Relaxed surfaces of Sc2InS4 (Fd-3m)

Miller indices refer to the conventional cell with roughly a = 10.9 Å. A slab's termination, or an adsorbate's site, needn't be the most stable one. Unless it was free, the lattice is the bulk crystal's, which may come from another functional.

A (100) slab (8 In, 32 S and 16 Sc atoms), relaxed in RPBE with the first 26 atoms held:
56
Lattice="7.8105 0 0 0 15.6209 0 0 0 25.9456" pbc="T T F"
S 3.905 0.197 11.453
S 3.905 3.708 11.453
S 3.905 8.007 11.453
S 3.905 11.519 11.453
Sc 1.953 1.953 11.592
Sc 5.858 1.953 11.592
Sc 1.953 9.763 11.592
Sc 5.858 9.763 11.592
S 0 0.197 11.731
S 0 3.708 11.731
S 0 8.007 11.731
S 0 11.519 11.731
In 3.905 5.858 12.973
In 3.905 13.668 12.973
S 1.756 1.953 14.214
S 6.055 1.953 14.214
S 1.756 9.763 14.214
S 6.055 9.763 14.214
Sc 0 0 14.354
Sc 0 3.905 14.354
Sc 0 7.81 14.354
Sc 0 11.716 14.354
S 1.756 5.858 14.493
S 6.055 5.858 14.493
S 1.756 13.668 14.493
S 6.055 13.668 14.493
In 0 9.763 7.089
S 2.183 5.855 8.691
S 5.627 5.855 8.691
S 2.183 13.671 8.691
S 5.627 13.671 8.691
S 2.174 9.763 8.914
S 5.636 9.763 8.914
Sc 3.905 0.102 9.015
S 2.16 1.953 8.978
S 5.651 1.953 8.978
Sc 3.905 3.803 9.015
Sc 3.905 7.761 9.031
Sc 3.905 11.765 9.031
In 0 5.841 10.063
In 0 13.685 10.063
In 3.905 1.953 15.846
In 3.905 9.763 16.197
S 0 4.097 16.948
S 0 15.429 16.948
Sc 1.947 5.772 16.96
Sc 5.863 5.772 16.96
S 0 7.584 17.002
S 0 11.943 17.002
Sc 1.947 13.754 16.96
Sc 5.863 13.754 16.96
S 3.905 4.062 17.172
S 3.905 15.465 17.172
S 3.905 7.306 17.603
S 3.905 12.221 17.603
In 0 9.763 18.837

A (100) slab with N added as an adsorbate (8 In, 1 N, 32 S and 16 Sc atoms), relaxed in RPBE with the first 41 atoms held:
57
Lattice="7.8105 0 0 0 15.6209 0 0 0 25.9456" pbc="T T F"
In 0 9.763 5.859
S 3.905 7.306 7.093
S 3.905 12.221 7.093
S 3.905 4.062 7.523
S 3.905 15.465 7.523
S 0 4.097 7.748
Sc 1.947 5.772 7.736
Sc 5.863 5.772 7.736
S 0 7.584 7.693
S 0 11.943 7.693
Sc 1.947 13.754 7.736
Sc 5.863 13.754 7.736
S 0 15.429 7.748
In 3.905 9.763 8.499
In 3.905 1.953 8.849
S 1.756 5.858 10.203
S 6.055 5.858 10.203
S 1.756 13.668 10.203
S 6.055 13.668 10.203
Sc 0 0 10.342
Sc 0 3.905 10.342
Sc 0 7.81 10.342
Sc 0 11.716 10.342
S 1.756 1.953 10.481
S 6.055 1.953 10.481
S 1.756 9.763 10.481
S 6.055 9.763 10.481
In 3.905 5.858 11.723
In 3.905 13.668 11.723
S 0 0.197 12.964
S 0 3.708 12.964
S 0 8.007 12.964
S 0 11.519 12.964
Sc 1.953 1.953 13.104
Sc 5.858 1.953 13.104
Sc 1.953 9.763 13.104
Sc 5.858 9.763 13.104
S 3.905 0.197 13.243
S 3.905 3.708 13.243
S 3.905 8.007 13.243
S 3.905 11.519 13.243
In 7.798 5.845 14.641
In 0.207 13.687 14.618
N 2.353 13.689 15.389
S 2.122 1.908 15.682
S 5.584 1.894 15.675
Sc 3.894 3.73 15.686
Sc 3.896 7.812 15.668
S 2.158 9.824 15.747
S 5.589 9.776 15.737
Sc 3.779 12.023 15.719
Sc 3.764 15.513 15.73
S 5.824 13.672 15.932
S 2.162 5.863 15.978
S 5.61 5.853 15.971
S 2.589 13.73 17.16
In 7.748 9.668 17.544

A (100) slab with N added as an adsorbate (8 In, 1 N, 32 S and 16 Sc atoms), relaxed in RPBE with the first 41 atoms held:
57
Lattice="7.8105 0 0 0 15.6209 0 0 0 25.9456" pbc="T T F"
In 0 9.763 5.859
S 3.905 7.306 7.093
S 3.905 12.221 7.093
S 3.905 4.062 7.523
S 3.905 15.465 7.523
S 0 4.097 7.748
Sc 1.947 5.772 7.736
Sc 5.863 5.772 7.736
S 0 7.584 7.693
S 0 11.943 7.693
Sc 1.947 13.754 7.736
Sc 5.863 13.754 7.736
S 0 15.429 7.748
In 3.905 9.763 8.499
In 3.905 1.953 8.849
S 1.756 5.858 10.203
S 6.055 5.858 10.203
S 1.756 13.668 10.203
S 6.055 13.668 10.203
Sc 0 0 10.342
Sc 0 3.905 10.342
Sc 0 7.81 10.342
Sc 0 11.716 10.342
S 1.756 1.953 10.481
S 6.055 1.953 10.481
S 1.756 9.763 10.481
S 6.055 9.763 10.481
In 3.905 5.858 11.723
In 3.905 13.668 11.723
S 0 0.197 12.964
S 0 3.708 12.964
S 0 8.007 12.964
S 0 11.519 12.964
Sc 1.953 1.953 13.104
Sc 5.858 1.953 13.104
Sc 1.953 9.763 13.104
Sc 5.858 9.763 13.104
S 3.905 0.197 13.243
S 3.905 3.708 13.243
S 3.905 8.007 13.243
S 3.905 11.519 13.243
In 0.148 13.662 14.487
In 7.79 5.856 14.662
Sc 3.778 0.012 15.744
S 5.589 1.914 15.689
S 2.074 2.015 15.668
Sc 3.878 3.777 15.684
Sc 3.872 7.813 15.673
S 5.635 9.734 15.717
S 2.206 9.797 15.722
Sc 4.121 12.02 15.742
S 5.604 5.849 15.977
S 2.16 5.861 15.983
S 2.062 13.641 16.021
N 4.797 13.9 16.169
S 6.367 13.349 16.448
In 0.008 10.295 17.454

A (100) slab with N added as an adsorbate (8 In, 1 N, 32 S and 16 Sc atoms), relaxed in RPBE with the first 41 atoms held:
57
Lattice="7.8105 0 0 0 15.6209 0 0 0 25.9456" pbc="T T F"
In 0 9.763 5.859
S 3.905 7.306 7.093
S 3.905 12.221 7.093
S 3.905 4.062 7.523
S 3.905 15.465 7.523
S 0 4.097 7.748
Sc 1.947 5.772 7.736
Sc 5.863 5.772 7.736
S 0 7.584 7.693
S 0 11.943 7.693
Sc 1.947 13.754 7.736
Sc 5.863 13.754 7.736
S 0 15.429 7.748
In 3.905 9.763 8.499
In 3.905 1.953 8.849
S 1.756 5.858 10.203
S 6.055 5.858 10.203
S 1.756 13.668 10.203
S 6.055 13.668 10.203
Sc 0 0 10.342
Sc 0 3.905 10.342
Sc 0 7.81 10.342
Sc 0 11.716 10.342
S 1.756 1.953 10.481
S 6.055 1.953 10.481
S 1.756 9.763 10.481
S 6.055 9.763 10.481
In 3.905 5.858 11.723
In 3.905 13.668 11.723
S 0 0.197 12.964
S 0 3.708 12.964
S 0 8.007 12.964
S 0 11.519 12.964
Sc 1.953 1.953 13.104
Sc 5.858 1.953 13.104
Sc 1.953 9.763 13.104
Sc 5.858 9.763 13.104
S 3.905 0.197 13.243
S 3.905 3.708 13.243
S 3.905 8.007 13.243
S 3.905 11.519 13.243
In 7.73 5.843 14.632
In 7.739 13.7 14.604
N 2.338 1.949 15.17
Sc 3.666 0.293 15.721
S 5.611 1.946 15.672
Sc 3.672 3.62 15.719
Sc 3.88 7.725 15.67
Sc 3.89 11.782 15.661
S 2.162 9.77 15.757
S 5.602 9.763 15.759
S 2.1 5.855 15.938
S 2.091 13.656 15.947
S 5.568 5.836 15.953
S 5.608 13.655 15.973
S 2.186 1.956 16.905
In 7.783 10.412 17.488

A (100) slab (8 In, 32 S and 16 Sc atoms), relaxed in RPBE with the first 41 atoms held:
56
Lattice="7.8105 0 0 0 15.6209 0 0 0 25.9456" pbc="T T F"
In 0 9.763 5.859
S 3.905 7.306 7.093
S 3.905 12.221 7.093
S 3.905 4.062 7.523
S 3.905 15.465 7.523
S 0 4.097 7.748
Sc 1.947 5.772 7.736
Sc 5.863 5.772 7.736
S 0 7.584 7.693
S 0 11.943 7.693
Sc 1.947 13.754 7.736
Sc 5.863 13.754 7.736
S 0 15.429 7.748
In 3.905 9.763 8.499
In 3.905 1.953 8.849
S 1.756 5.858 10.203
S 6.055 5.858 10.203
S 1.756 13.668 10.203
S 6.055 13.668 10.203
Sc 0 0 10.342
Sc 0 3.905 10.342
Sc 0 7.81 10.342
Sc 0 11.716 10.342
S 1.756 1.953 10.481
S 6.055 1.953 10.481
S 1.756 9.763 10.481
S 6.055 9.763 10.481
In 3.905 5.858 11.723
In 3.905 13.668 11.723
S 0 0.197 12.964
S 0 3.708 12.964
S 0 8.007 12.964
S 0 11.519 12.964
Sc 1.953 1.953 13.104
Sc 5.858 1.953 13.104
Sc 1.953 9.763 13.104
Sc 5.858 9.763 13.104
S 3.905 0.197 13.243
S 3.905 3.708 13.243
S 3.905 8.007 13.243
S 3.905 11.519 13.243
In -0.001 5.84 14.63
In 0.001 13.685 14.635
Sc 3.905 0.099 15.681
S 5.652 1.95 15.717
S 2.158 1.95 15.717
Sc 3.904 3.797 15.681
Sc 3.904 7.759 15.665
Sc 3.905 11.764 15.666
S 2.173 9.761 15.782
S 5.635 9.762 15.782
S 2.182 5.854 16.007
S 5.627 5.854 16.006
S 2.181 13.669 16.015
S 5.623 13.67 16.002
In 0.002 9.686 17.606
